Relaxed surfaces of HgGa4As4S (I-4)

Miller indices refer to the conventional cell with roughly a = 9.0 Å, c = 5.7 Å. A slab's termination, or an adsorbate's site, needn't be the most stable one. Unless it was free, the lattice is the bulk crystal's, which may come from another functional.

A (312) slab (24 As, 24 Ga, 6 Hg and 6 S atoms), relaxed in r2SCAN+rVV10 with the first 20 atoms held:
60
Lattice="6.9683 0 0 2.3128 16.4279 0 0 0 24.4296" pbc="T T F"
As 2.255 8.979 11.095
Hg 0 0 11.204
As 6.956 2.601 11.204
Ga 4.627 3.292 11.212
Ga 2.326 6.553 11.2
Ga 6.969 9.856 11.185
S 6.961 12.321 11.204
Ga 4.641 13.155 11.219
As 4.767 15.566 11.195
As 4.584 5.709 11.322
As 3.419 2.41 13.107
Ga 1.164 3.287 13.198
S 1.156 5.752 13.216
Ga 5.805 6.586 13.231
As 5.931 8.996 13.207
Hg 3.477 9.859 13.216
As 3.464 12.46 13.217
Ga 8.104 13.151 13.225
Ga 5.802 16.412 13.212
As 8.061 15.568 13.335
As 4.555 5.721 6.617
As 7.385 12.324 6.864
As 4.748 16.009 6.907
As 7.013 2.573 7.071
S 2.364 8.987 7.292
Hg 5.106 13.476 7.437
Ga 0.261 0.22 7.657
Ga 4.884 3.571 7.652
Ga 2.667 6.684 7.686
Ga 7.283 10.131 7.697
Hg 5.598 6.428 8.983
Ga 8.177 13.088 9.052
As 8.019 15.53 9.093
Ga 5.735 16.36 9.08
S 3.47 2.497 9.246
Ga 1.112 3.287 9.155
As 5.765 9.059 9.195
Ga 3.485 9.908 9.206
As 3.501 12.322 9.223
As 1.169 5.702 9.253
As 6.984 2.42 15.144
As 4.577 5.701 15.176
Ga 6.977 9.909 15.197
As 6.936 12.318 15.17
S 4.632 15.622 15.219
Ga 2.297 6.569 15.316
Ga 4.628 13.097 15.269
Ga 9.229 16.405 15.337
As 2.225 8.98 15.35
Hg 4.436 3.05 15.493
Ga 6.108 6.756 16.639
Ga 3.778 10.142 16.701
Ga 3.767 0.296 16.828
Ga 1.39 3.402 16.822
Hg 8.552 13.418 16.938
S 5.818 9.023 17.09
As 1.224 5.798 17.371
As 3.904 12.378 17.495
As 8.247 15.928 17.515
As 3.324 2.429 17.824

A (120) slab (24 As, 24 Ga, 6 Hg and 6 S atoms), relaxed in r2SCAN+rVV10:
60
Lattice="5.6957 0 0 0 20.1114 0 0 0 24.4134" pbc="T T F"
As 1.563 0.14 6.579
As 1.17 16.345 6.794
As 1.241 11.796 6.858
As 1.4 7.946 7.067
S 1.48 3.99 7.442
Hg 2.366 14.136 7.36
Ga 2.506 18.213 7.517
Ga 2.52 9.987 7.715
Ga 2.595 1.907 7.757
Ga 2.564 5.999 7.886
Ga 0.008 16.104 8.897
Hg 0.286 20.073 8.907
Ga 0.172 12.102 9.014
Ga 0.068 8.089 9.138
As 4.398 14.06 9.068
As 4.501 6.02 9.206
As 4.285 18.07 9.173
Ga 0.061 3.952 9.347
S 4.319 10.04 9.258
As 4.349 2.008 9.369
As 1.558 12.124 11.032
Ga 2.979 14.128 11.047
S 1.523 16.118 11.038
As 1.391 8.161 11.171
Ga 2.982 18.118 11.227
As 1.575 20.1 11.244
As 1.442 3.855 11.345
Hg 2.869 6.019 11.297
Ga 2.85 10.094 11.265
Ga 2.979 1.951 11.399
Ga 0.131 16.149 13.014
Ga 0.003 8.006 13.149
Hg 0.021 12.081 13.116
As 4.29 14.246 13.069
As 4.239 9.94 13.243
As 4.423 18.111 13.17
Ga 0.134 20.094 13.187
S 4.371 1.983 13.375
Ga 0.131 3.973 13.366
As 4.406 5.976 13.382
As 1.501 16.093 15.045
Ga 2.909 14.148 15.066
As 1.437 0.03 15.241
S 1.471 8.06 15.155
As 1.653 12.081 15.207
As 1.55 4.04 15.345
Ga 2.916 10.011 15.276
Ga 3.02 5.998 15.399
Ga 2.856 1.996 15.517
Hg 3.134 18.139 15.506
Ga 5.412 12.102 16.527
Ga 5.367 8.114 16.698
Ga 5.443 16.193 16.656
Ga 5.354 19.999 16.896
S 4.328 14.11 16.972
Hg 5.214 3.965 17.054
As 4.248 10.154 17.346
As 4.018 1.755 17.619
As 4.089 6.304 17.555
As 4.411 17.96 17.834

A (101) slab (12 As, 12 Ga, 3 Hg and 3 S atoms), relaxed in r2SCAN+rVV10 with the first 10 atoms held:
30
Lattice="6.9683 0 0 1.1639 6.8704 0 0 0 27.8136" pbc="T T F"
As 4.514 0.403 11.882
Ga 4.64 5.087 12.092
As 2.386 5.426 12.905
Ga 1.178 3.34 13.035
As 5.817 3.662 13.646
Ga 4.64 1.575 13.989
S 2.32 1.96 14.729
Ga 2.315 6.676 14.987
As 5.861 0.316 15.67
Hg 5.804 4.904 15.932
As 6.826 2.476 6.845
Ga 5.856 0.599 7.801
As 3.433 0.759 7.915
As 1.156 5.531 8.743
Ga 3.542 5.662 8.781
Ga 7.087 3.349 8.978
S 4.642 3.947 10.007
Ga 3.425 1.778 10.14
As 1.188 2.264 10.893
Hg 1.159 6.817 11.042
As 3.352 5.309 16.715
Ga 2.301 3.131 16.841
Ga 5.807 1.325 17.845
As 7.025 3.423 17.796
As 3.403 1.557 18.372
Ga 3.319 6.367 18.891
Ga 6.6 5.112 19.422
S 6.874 0.031 19.545
Hg 3.814 3.316 20.089
As 4.658 5.547 20.824

A (130) slab (32 As, 32 Ga, 8 Hg and 8 S atoms), relaxed in r2SCAN+rVV10:
80
Lattice="5.6957 0 0 0 28.4419 0 0 0 25.5167" pbc="T T F"
As 3.886 2.069 7.171
As 4.371 5.977 7.256
As 1.583 20.392 7.367
As 1.851 16.079 7.465
Hg 5.631 0.432 7.815
Ga 5.272 3.908 8.028
Ga 2.581 18.289 8.102
S 4.234 9.685 8.384
As 3.695 14.486 8.403
Ga 5.339 7.712 8.574
Ga 2.612 21.936 8.833
S 1.436 24.051 8.912
Ga 5.616 16.017 9.006
Ga 5.008 12.037 9.124
Ga 2.904 1.652 9.381
As 1.644 27.965 9.407
Hg 2.997 5.638 9.508
As 4.42 18.068 9.635
Ga 2.691 25.79 9.612
As 1.37 3.542 9.658
Hg 0.401 20.068 9.726
As 1.452 7.661 10.15
As 1.643 11.76 10.204
Ga 2.863 9.66 10.264
As 4.349 21.923 10.462
Ga 2.889 13.867 10.624
Ga 0.074 23.804 10.903
As 4.501 25.867 11.087
S 1.431 15.747 11.164
Ga 0.075 27.937 11.32
S 4.329 1.45 11.399
Ga 2.99 17.661 11.594
Ga 0.106 3.436 11.731
As 4.351 5.368 11.838
As 1.595 19.613 12.001
Ga 0.039 7.335 12.104
As 4.283 9.279 12.244
Hg 0.079 11.469 12.271
Ga 2.967 21.534 12.437
As 4.282 13.585 12.65
As 1.434 23.389 12.866
Ga 0.119 15.441 13.08
Hg 2.927 25.505 13.246
As 1.435 27.695 13.273
Ga 2.887 1.197 13.413
As 4.442 17.362 13.515
As 1.503 3.164 13.679
Ga 2.954 5.097 13.786
Ga 0.142 19.314 13.923
S 1.481 7.083 14.117
Ga 2.922 9.038 14.197
As 1.653 11.107 14.429
S 4.278 21.228 14.352
Ga 2.922 13.171 14.614
Ga 0.041 23.108 14.892
As 1.501 15.051 15.055
As 4.491 25.214 15.312
Ga 0.015 27.315 15.253
As 4.3 0.871 15.367
Hg 3.249 16.906 15.791
As 4.218 4.991 15.859
Ga 5.538 11.185 15.905
As 1.572 18.906 15.882
Hg 0.149 2.895 16.009
Ga 0.057 6.881 16.136
As 4.492 9.009 16.11
Ga 2.16 24.937 16.393
Ga 2.768 20.957 16.511
S 4.284 12.923 16.604
Ga 5.459 15.039 16.684
Ga 2.491 0.821 16.943
As 0.847 22.489 17.114
S 1.386 27.289 17.133
Ga 5.429 18.685 17.415
Ga 2.424 4.624 17.488
Hg 2.783 8.1 17.701
As 4.431 16.583 18.149
As 4.699 20.896 18.052
As 1.523 2.556 18.26
As 1.038 6.463 18.346

A (101) slab (24 As, 24 Ga, 6 Hg and 6 S atoms), relaxed in r2SCAN+rVV10 with the first 24 atoms held:
60
Lattice="6.9683 0 0 -2.3277 13.7408 0 0 0 28.8342" pbc="T T F"
S 1.156 4.91 11.882
S -0.007 11.781 11.882
Ga 5.805 5.703 12.14
Ga 4.641 12.574 12.14
As 0.127 1.145 12.823
As -1.037 8.015 12.823
Hg 4.641 1.967 13.085
Hg 3.477 8.837 13.085
As 4.628 4.454 13.847
As 3.464 11.324 13.847
Ga 2.299 5.112 14.057
Ga 1.135 11.982 14.057
As 3.42 0.52 14.87
As 2.256 7.391 14.87
Ga 1.162 1.363 15
Ga -0.002 8.234 15
As 1.091 3.714 15.611
As -0.073 10.584 15.611
Ga 5.805 4.525 15.954
Ga 4.641 11.396 15.954
S 6.961 0.006 16.694
S 5.797 6.877 16.694
Ga 4.641 0.799 16.952
Ga 3.477 7.67 16.952
S 3.523 2.942 7.134
As 1.606 6.28 7.704
Ga 1.644 3.892 7.823
As 0.036 11.846 8.077
Hg -1.652 13.712 8.497
Hg -0.732 6.45 8.594
As 0.017 2.443 8.923
As -1 9.68 8.863
Ga 4.567 3.007 9.134
Ga 3.771 10.154 9.699
As 3.412 12.47 10.025
As 4.547 5.326 10.09
Ga 2.323 6.326 10.061
Ga 1.028 12.959 10.077
As 3.434 1.619 10.782
As 2.261 8.656 10.788
Ga 1.194 2.52 11.105
Ga -0.029 9.47 11.107
As 4.807 3.122 17.647
As 3.523 10.011 17.598
Hg 2.35 4.027 17.835
Hg 0.948 10.458 18.044
As 1.137 13.1 18.538
As 2.215 6.528 18.685
Ga 1.177 0.113 18.906
Ga -0.203 7.138 19.011
Ga 4.927 10.455 19.484
As 1.119 2.402 19.569
Ga 5.94 3.404 19.794
As -0.08 9.287 20.111
Ga 2.653 13.677 20.245
Ga 3.586 5.556 20.366
As 5.928 5.633 20.735
As 4.742 12.578 20.685
Ga 2.848 3.263 20.913
S 4.741 1.968 21.328
